Relaxed structures from a DFT study of interstitial Ta at the Lomer edge dislocation in Si (Fd-3m)

They can include metastable forms and reference structures, such as a clean host or a free molecule. Learned potentials proposed many of the starting structures, and made any amorphous part.

The defect in the dipole's cell (Si560Ta, charge -1), relaxed in r2SCAN:
561
Lattice="19.118 -19.3038 -1.9265 19.1181 19.3038 1.9234 0 0 15.3992" pbc="T T T"
Si 17.433 -15.837 0.006
Si 21.318 -15.775 0.041
Si 15.895 -11.691 -0.003
Si 19.633 -11.74 0
Si 23.478 -11.722 0.002
Si 12.129 -11.568 -0.002
Si 25.449 -10.368 -0.001
Si 10.198 -10.3 -0.001
Si 14.051 -10.302 -0.002
Si 17.782 -10.326 -0.001
Si 21.551 -10.345 -0.001
Si 8.268 -6.473 0
Si 12.11 -6.477 -0.001
Si 15.819 -6.317 -0.001
Si 19.515 -6.2 -0.002
Si 23.369 -6.176 -0.002
Si 27.294 -6.07 -0.002
Si 31.141 -6.138 -0.002
Si 10.191 -5.24 -0.001
Si 6.486 -5.02 -0.001
Si 13.894 -5.028 -0.001
Si 33.15 -4.902 -0.002
Si 17.567 -4.819 -0.002
Si 21.374 -4.81 -0.002
Si 25.25 -4.749 -0.002
Si 29.226 -4.619 -0.002
Ta 33.591 -2.022 -0.001
Si 11.407 -1.256 -0.001
Si 9.034 -1.247 -0.001
Si 5.494 -0.755 0
Si 14.978 -0.765 -0.001
Si 1.696 -0.676 -0.001
Si 18.844 -0.708 -0.002
Si 22.711 -0.666 -0.002
Si 31.514 -0.732 -0.003
Si 26.651 -0.549 -0.003
Si 36.525 -0.258 -0.005
Si 19.346 -17.111 0.072
Si 35.738 -1.715 1.625
Si 18.88 -18.553 1.915
Si 17.599 -14.482 1.926
Si 19.547 -13.099 1.931
Si 23.432 -13.1 1.942
Si 15.834 -13.004 1.923
Si 10.192 -9.018 1.924
Si 14.046 -9.017 1.923
Si 17.776 -8.991 1.924
Si 21.541 -8.958 1.926
Si 29.278 -8.962 1.938
Si 25.433 -8.942 1.928
Si 12.124 -7.752 1.924
Si 8.261 -7.75 1.924
Si 15.888 -7.629 1.924
Si 19.617 -7.566 1.924
Si 23.455 -7.573 1.926
Si 27.35 -7.503 1.931
Si 10.2 -3.995 1.925
Si 6.594 -3.719 1.925
Si 13.81 -3.729 1.926
Si 17.381 -3.461 1.923
Si 33.152 -3.53 1.938
Si 21.194 -3.439 1.923
Si 25.116 -3.351 1.924
Si 29.17 -3.193 1.948
Si 8.516 -2.477 1.922
Si 11.892 -2.485 1.928
Si 5.01 -2.086 1.918
Si 15.399 -2.099 1.924
Si 19.186 -2.053 1.924
Si 23.029 -2.022 1.924
Si 26.997 -1.909 1.927
Si 7.969 1.902 1.929
Si 12.456 1.895 1.925
Si 3.985 2.042 1.931
Si 16.453 2.024 1.924
Si 20.307 2.058 1.923
Si 24.104 2.102 1.923
Si 34.597 2.056 1.876
Si 27.621 2.488 1.929
Si 31.035 2.456 1.937
Si 10.209 3.113 1.928
Si 14.348 3.344 1.925
Si 6.076 3.352 1.928
Si 18.291 3.442 1.924
Si 22.117 3.465 1.923
Si 25.698 3.73 1.927
Si 32.981 3.673 1.904
Si 29.338 3.974 1.921
Si 8.254 7.475 1.925
Si 12.128 7.48 1.925
Si 16.034 7.575 1.924
Si 19.874 7.573 1.924
Si 23.607 7.631 1.923
Si 27.382 7.742 1.921
Si 10.182 8.912 1.925
Si 14.049 8.933 1.924
Si 17.949 8.967 1.924
Si 21.718 8.997 1.923
Si 25.457 9.01 1.922
Si 23.667 13.005 1.923
Si 19.945 13.136 1.924
Si 16.072 13.159 1.924
Si 18.086 14.541 1.924
Si 21.917 14.506 1.924
Si 21.449 -14.439 1.96
Si 31.309 -2.022 1.973
Si 35.94 -0.636 3.749
Si 19.215 -17.235 3.849
Si 17.39 -15.848 3.843
Si 15.891 -11.69 3.848
Si 12.13 -11.574 3.844
Si 14.048 -10.302 3.849
Si 12.111 -6.477 3.849
Si 15.821 -6.316 3.85
Si 19.519 -6.198 3.849
Si 23.378 -6.171 3.85
Si 10.191 -5.241 3.849
Si 6.488 -5.023 3.849
Si 17.569 -4.818 3.848
Si 21.38 -4.808 3.849
Si 9.008 -1.246 3.849
Si 11.389 -1.247 3.85
Si 5.421 -0.758 3.849
Si 14.976 -0.765 3.849
Si 1.552 -0.691 3.843
Si 18.844 -0.708 3.849
Si 22.712 -0.666 3.849
Si 31.934 -0.589 3.816
Si 26.649 -0.546 3.85
Si 7.557 0.548 3.849
Si 12.844 0.544 3.85
Si 3.618 0.681 3.847
Si 16.782 0.669 3.849
Si 20.652 0.714 3.849
Si 24.521 0.767 3.85
Si 34.103 0.756 3.811
Si 28.118 1.237 3.843
Si 14.221 4.742 3.85
Si 18.112 4.813 3.849
Si 21.926 4.823 3.848
Si 33.033 4.993 3.829
Si 29.322 5.229 3.843
Si 16.11 6.173 3.85
Si 19.974 6.204 3.849
Si 23.677 6.319 3.849
Si 27.399 6.465 3.845
Si 31.251 6.451 3.84
Si 21.712 10.335 3.848
Si 25.452 10.296 3.847
Si 14.042 10.368 3.85
Si 17.945 10.362 3.847
Si 16.019 11.744 3.841
Si 23.609 11.687 3.846
Si 19.867 11.762 3.844
Si 22.131 15.87 3.843
Si 18.271 15.966 3.808
Si 20.33 17.283 3.835
Si 21.231 -15.85 3.851
Si 19.629 -11.737 3.854
Si 23.482 -11.714 3.863
Si 25.452 -10.363 3.859
Si 17.778 -10.324 3.85
Si 21.55 -10.344 3.853
Si 8.27 -6.475 3.85
Si 27.312 -6.065 3.864
Si 31.225 -6.072 3.864
Si 13.895 -5.029 3.851
Si 33.288 -4.793 3.903
Si 25.265 -4.746 3.851
Si 29.254 -4.618 3.872
Si 30.501 1.221 3.851
Si 10.203 4.573 3.852
Si 6.185 4.746 3.855
Si 25.604 5.029 3.851
Si 8.239 6.034 3.854
Si 12.159 6.035 3.852
Si 12.08 11.773 3.867
Si 35.581 -1.983 5.718
Si 18.086 14.561 5.731
Si 18.851 -18.58 5.773
Si 17.576 -14.497 5.773
Si 21.404 -14.486 5.773
Si 19.528 -13.112 5.773
Si 23.402 -13.131 5.772
Si 15.825 -13.001 5.774
Si 10.195 -9.023 5.774
Si 14.045 -9.017 5.774
Si 17.776 -8.988 5.774
Si 21.545 -8.952 5.774
Si 25.443 -8.933 5.779
Si 29.296 -8.943 5.781
Si 8.264 -7.753 5.774
Si 12.123 -7.752 5.774
Si 15.888 -7.628 5.775
Si 19.618 -7.564 5.774
Si 23.461 -7.569 5.775
Si 27.359 -7.497 5.784
Si 10.193 -3.994 5.774
Si 6.581 -3.721 5.774
Si 13.804 -3.725 5.774
Si 17.384 -3.461 5.773
Si 21.207 -3.436 5.773
Si 25.151 -3.343 5.773
Si 33.465 -3.323 5.771
Si 29.296 -3.121 5.772
Si 8.505 -2.479 5.773
Si 11.883 -2.481 5.775
Si 4.986 -2.094 5.772
Si 15.399 -2.099 5.774
Si 19.192 -2.053 5.774
Si 23.047 -2.02 5.773
Si 27.046 -1.898 5.773
Si 31.557 -1.898 5.768
Si 7.945 1.895 5.776
Si 12.451 1.895 5.774
Si 3.945 2.026 5.776
Si 16.451 2.023 5.774
Si 20.306 2.058 5.774
Si 24.1 2.102 5.774
Si 34.519 2.078 5.754
Si 27.622 2.474 5.77
Si 31.008 2.466 5.77
Si 10.197 3.109 5.775
Si 6.049 3.343 5.775
Si 14.345 3.343 5.775
Si 18.289 3.442 5.774
Si 22.114 3.466 5.774
Si 25.7 3.722 5.773
Si 32.932 3.71 5.767
Si 29.318 3.982 5.769
Si 8.251 7.473 5.783
Si 12.13 7.481 5.777
Si 16.036 7.576 5.775
Si 19.875 7.574 5.773
Si 23.607 7.632 5.774
Si 27.382 7.741 5.771
Si 10.18 8.907 5.787
Si 14.053 8.936 5.776
Si 17.95 8.969 5.772
Si 21.718 8.998 5.773
Si 25.458 9.009 5.772
Si 29.317 9.001 5.77
Si 23.671 13.002 5.771
Si 16.109 13.15 5.762
Si 19.947 13.15 5.756
Si 21.922 14.504 5.763
Si 19.214 -17.236 7.697
Si 21.23 -15.851 7.693
Si 17.389 -15.848 7.702
Si 15.891 -11.69 7.7
Si 19.628 -11.738 7.692
Si 23.479 -11.718 7.684
Si 12.13 -11.574 7.704
Si 25.449 -10.37 7.69
Si 14.048 -10.302 7.699
Si 17.779 -10.325 7.697
Si 21.549 -10.345 7.693
Si 8.271 -6.475 7.698
Si 12.111 -6.476 7.699
Si 15.821 -6.315 7.699
Si 19.523 -6.197 7.698
Si 23.388 -6.167 7.698
Si 27.339 -6.04 7.698
Si 31.267 -6.035 7.698
Si 10.192 -5.241 7.699
Si 6.489 -5.023 7.699
Si 13.895 -5.027 7.699
Si 17.572 -4.818 7.698
Si 21.386 -4.808 7.698
Si 25.278 -4.742 7.698
Si 33.334 -4.728 7.698
Si 29.299 -4.578 7.698
Si 9.002 -1.246 7.698
Si 11.384 -1.246 7.699
Si 5.409 -0.764 7.699
Si 14.975 -0.765 7.698
Si 1.535 -0.704 7.699
Si 18.845 -0.709 7.698
Si 22.716 -0.666 7.698
Si 35.901 -0.666 7.696
Si 31.96 -0.551 7.697
Si 26.658 -0.545 7.698
Si 7.546 0.544 7.699
Si 12.842 0.543 7.699
Si 3.602 0.671 7.699
Si 16.782 0.669 7.698
Si 20.653 0.713 7.698
Si 24.525 0.767 7.698
Si 34.097 0.768 7.697
Si 28.12 1.242 7.697
Si 30.504 1.239 7.697
Si 10.197 4.57 7.7
Si 6.171 4.737 7.7
Si 14.221 4.741 7.7
Si 18.111 4.813 7.699
Si 21.924 4.824 7.698
Si 25.605 5.025 7.698
Si 33.019 5.008 7.697
Si 29.315 5.226 7.697
Si 8.229 6.024 7.701
Si 12.158 6.033 7.7
Si 16.11 6.173 7.7
Si 19.973 6.206 7.699
Si 23.677 6.318 7.699
Si 27.395 6.466 7.698
Si 31.237 6.46 7.697
Si 21.709 10.343 7.693
Si 25.453 10.295 7.697
Si 14.053 10.374 7.699
Si 17.951 10.364 7.696
Si 16.03 11.75 7.695
Si 23.61 11.688 7.696
Si 12.109 11.801 7.712
Si 19.865 11.775 7.686
Si 18.283 15.884 7.688
Si 22.112 15.853 7.694
Si 20.306 17.265 7.689
Si 18.878 -18.554 9.632
Si 17.598 -14.483 9.62
Si 21.447 -14.442 9.586
Si 19.546 -13.101 9.615
Si 23.43 -13.104 9.603
Si 15.833 -13.004 9.624
Si 10.193 -9.018 9.624
Si 14.046 -9.018 9.624
Si 17.778 -8.991 9.622
Si 21.544 -8.958 9.619
Si 25.437 -8.944 9.614
Si 29.294 -8.945 9.613
Si 8.261 -7.75 9.624
Si 12.124 -7.753 9.623
Si 15.889 -7.629 9.622
Si 19.619 -7.566 9.621
Si 23.459 -7.573 9.619
Si 27.355 -7.503 9.61
Si 10.193 -3.994 9.624
Si 6.581 -3.721 9.624
Si 13.804 -3.725 9.623
Si 17.384 -3.461 9.623
Si 21.207 -3.437 9.622
Si 25.151 -3.344 9.622
Si 33.465 -3.323 9.624
Si 29.296 -3.121 9.623
Si 8.505 -2.479 9.624
Si 11.883 -2.481 9.623
Si 4.986 -2.095 9.627
Si 15.399 -2.099 9.623
Si 19.192 -2.053 9.623
Si 23.047 -2.02 9.622
Si 27.046 -1.898 9.622
Si 31.556 -1.898 9.627
Si 7.944 1.895 9.623
Si 12.451 1.894 9.623
Si 3.944 2.025 9.623
Si 16.451 2.023 9.623
Si 20.306 2.058 9.623
Si 24.1 2.102 9.622
Si 34.519 2.078 9.64
Si 27.622 2.473 9.624
Si 31.007 2.466 9.625
Si 10.198 3.108 9.623
Si 6.047 3.34 9.622
Si 14.346 3.342 9.624
Si 18.29 3.441 9.623
Si 22.114 3.466 9.623
Si 25.701 3.722 9.623
Si 32.932 3.71 9.627
Si 29.317 3.982 9.626
Si 8.253 7.473 9.621
Si 12.133 7.482 9.623
Si 16.038 7.578 9.624
Si 19.875 7.576 9.623
Si 23.602 7.638 9.621
Si 27.381 7.742 9.624
Si 10.184 8.909 9.622
Si 14.057 8.939 9.623
Si 17.952 8.973 9.624
Si 21.713 9.007 9.622
Si 25.457 9.011 9.623
Si 29.317 9 9.625
Si 23.674 13 9.623
Si 19.965 13.128 9.623
Si 16.108 13.151 9.624
Si 18.105 14.522 9.623
Si 21.924 14.499 9.623
Si 35.581 -1.984 9.675
Si 19.345 -17.112 11.474
Si 17.432 -15.837 11.54
Si 21.317 -15.776 11.505
Si 15.894 -11.691 11.55
Si 19.633 -11.741 11.545
Si 23.477 -11.723 11.541
Si 12.129 -11.568 11.549
Si 25.449 -10.37 11.542
Si 10.198 -10.3 11.549
Si 14.051 -10.302 11.549
Si 17.782 -10.327 11.547
Si 21.551 -10.346 11.544
Si 8.269 -6.474 11.549
Si 12.111 -6.477 11.548
Si 15.822 -6.317 11.547
Si 19.519 -6.199 11.546
Si 23.378 -6.173 11.544
Si 27.31 -6.069 11.53
Si 31.224 -6.073 11.531
Si 10.191 -5.241 11.548
Si 6.487 -5.022 11.55
Si 13.896 -5.029 11.546
Si 17.57 -4.819 11.547
Si 21.38 -4.81 11.546
Si 33.287 -4.793 11.493
Si 25.264 -4.748 11.543
Si 29.252 -4.62 11.522
Si 9.008 -1.246 11.548
Si 11.389 -1.248 11.549
Si 14.976 -0.766 11.548
Si 18.844 -0.709 11.547
Si 22.712 -0.666 11.547
Si 26.649 -0.546 11.545
Si 7.557 0.547 11.549
Si 12.844 0.543 11.548
Si 16.783 0.669 11.548
Si 20.652 0.713 11.547
Si 24.521 0.767 11.546
Si 30.501 1.222 11.544
Si 10.203 4.572 11.545
Si 6.183 4.742 11.542
Si 14.223 4.741 11.548
Si 18.113 4.813 11.548
Si 21.926 4.824 11.548
Si 25.603 5.031 11.543
Si 8.237 6.027 11.542
Si 12.161 6.034 11.546
Si 16.111 6.173 11.548
Si 19.974 6.206 11.548
Si 23.676 6.321 11.545
Si 27.398 6.466 11.55
Si 25.452 10.296 11.548
Si 14.052 10.373 11.548
Si 23.609 11.688 11.55
Si 12.107 11.8 11.535
Si 5.42 -0.758 11.551
Si 1.55 -0.692 11.555
Si 31.933 -0.589 11.579
Si 35.938 -0.638 11.644
Si 3.617 0.68 11.551
Si 34.102 0.755 11.583
Si 28.118 1.237 11.55
Si 33.033 4.993 11.566
Si 29.321 5.229 11.551
Si 31.25 6.451 11.553
Si 21.709 10.342 11.553
Si 17.95 10.364 11.551
Si 16.03 11.749 11.552
Si 19.865 11.774 11.56
Si 18.283 15.883 11.559
Si 22.112 15.854 11.552
Si 20.305 17.265 11.556
Si 29.168 -3.194 13.446
Si 31.307 -2.023 13.421
Si 19.298 -18.282 13.473
Si 17.603 -14.489 13.472
Si 21.436 -14.459 13.472
Si 19.546 -13.102 13.472
Si 23.422 -13.114 13.472
Si 15.836 -13.008 13.473
Si 10.193 -9.018 13.474
Si 14.047 -9.017 13.473
Si 17.777 -8.991 13.472
Si 21.542 -8.959 13.471
Si 29.278 -8.963 13.457
Si 25.433 -8.943 13.469
Si 12.124 -7.752 13.473
Si 8.261 -7.749 13.474
Si 15.889 -7.629 13.473
Si 19.618 -7.566 13.472
Si 23.455 -7.574 13.47
Si 27.349 -7.503 13.464
Si 10.2 -3.995 13.473
Si 6.593 -3.719 13.473
Si 13.81 -3.729 13.471
Si 17.381 -3.462 13.472
Si 33.152 -3.529 13.457
Si 21.194 -3.44 13.472
Si 25.115 -3.353 13.47
Si 8.516 -2.477 13.475
Si 11.893 -2.485 13.47
Si 5.009 -2.086 13.482
Si 15.399 -2.099 13.472
Si 19.186 -2.053 13.472
Si 23.029 -2.023 13.472
Si 26.997 -1.91 13.468
Si 7.969 1.901 13.469
Si 12.456 1.895 13.473
Si 3.984 2.041 13.467
Si 16.453 2.023 13.473
Si 20.307 2.059 13.472
Si 24.104 2.102 13.472
Si 34.596 2.055 13.519
Si 27.621 2.489 13.464
Si 31.034 2.456 13.457
Si 10.209 3.112 13.47
Si 14.349 3.343 13.473
Si 6.076 3.35 13.47
Si 18.291 3.442 13.473
Si 22.117 3.466 13.473
Si 25.698 3.731 13.468
Si 32.98 3.673 13.49
Si 29.337 3.975 13.473
Si 8.251 7.47 13.466
Si 12.13 7.48 13.471
Si 16.036 7.576 13.473
Si 19.875 7.574 13.474
Si 23.607 7.632 13.472
Si 27.381 7.743 13.474
Si 10.179 8.905 13.461
Si 14.053 8.936 13.472
Si 17.95 8.969 13.475
Si 21.718 8.998 13.474
Si 25.457 9.01 13.474
Si 23.67 13.003 13.475
Si 16.108 13.15 13.486
Si 19.947 13.15 13.491
Si 21.921 14.505 13.483
Si 18.085 14.56 13.516
Si 35.735 -1.719 13.767
Si 12.849 0.545 15.398
Si 7.602 0.554 15.399
Si 34.406 0.628 15.397
Si 3.711 0.683 15.399
Si 16.784 0.67 15.398
Si 20.652 0.714 15.397
Si 24.522 0.765 15.397
Si 28.088 1.263 15.396
Si 30.463 1.284 15.397
Si 10.203 4.571 15.398
Si 6.186 4.745 15.398
Si 14.222 4.741 15.398
Si 18.112 4.813 15.398
Si 21.927 4.823 15.398
Si 25.606 5.027 15.397
Si 33.026 5.004 15.397
Si 29.324 5.226 15.397
Si 8.24 6.033 15.397
Si 12.159 6.034 15.398
Si 16.11 6.172 15.398
Si 19.974 6.204 15.398
Si 23.679 6.318 15.397
Si 27.4 6.463 15.397
Si 31.246 6.459 15.397
Si 21.712 10.336 15.398
Si 25.452 10.297 15.398
Si 14.041 10.367 15.398
Si 17.945 10.362 15.4
Si 16.019 11.743 15.406
Si 23.608 11.688 15.399
Si 12.079 11.773 15.38
Si 19.867 11.762 15.403
Si 22.13 15.87 15.404
Si 18.27 15.964 15.439
Si 20.329 17.282 15.41
